Tetragonal Li5ScN2Te from first principles

Li5ScN2Te was built from Li5GaN2Te (P4/mmm; itself a randomly generated crystal) by replacing Ga by Sc.

Structure relaxed by LDA in the program VASP. Relaxed separately: the machine-learned potential PET-OMat-S.

Computing times, on virtual CPUs of a shared server
Method | k-points | One run
LDA (VASP) | 8×8×5 | 1.8 min on 1 CPU
rSCAN (VASP) | 8×8×5 | 6.3 min on 2 CPUs
PET-OMat-S | n/a | under 1 s on 1 CPU
One run is the wall time to compute the 9-atom cell from scratch, at fixed geometry with those k-points, plus any analysis of its bands, orbitals and charges, which differs between methods.

The density of states is a broadened average over interpolated bands, and can be 20% or more from the value at the Fermi level itself. The orbitals' densities at the program's own Fermi level add up to more than the LDA density of states. Two such values in three are over 10% too low, and some by half.

Property | LDA | PET-OMat-S
Formation energy (eV/atom) | −0.886 | −0.742
Volume per atom (Å³) | 14.73 | 15.79
Bulk modulus (GPa) | 57 | 50
Density of states at E_F (states/eV per atom) | 0.07 | n/a
Shear modulus (GPa) | 36 | 30
Highest phonon at Γ (cm⁻¹) | 696 | 671

It has no band gap in LDA, and the states at the Fermi level are mainly N p and Te p.

At 0 K, LDA finds no imaginary vibration at the zone centre, though PET-OMat-S finds it unstable, with imaginary vibration in a supercell of 36 atoms (down to 133i cm⁻¹).

The crystal is tetragonal (P4/mmm). Its primitive cell in extended XYZ format, in Å:
9
Lattice="4.0813 0 0 0 4.0813 0 0 0 7.961" pbc="T T T"
Li 2.041 0 2.107
Li 0 2.041 2.107
Li 2.041 2.041 3.98
Li 0 2.041 5.854
Li 2.041 0 5.854
N 2.041 2.041 2.09
N 2.041 2.041 5.871
Sc 2.041 2.041 0
Te 0 0 0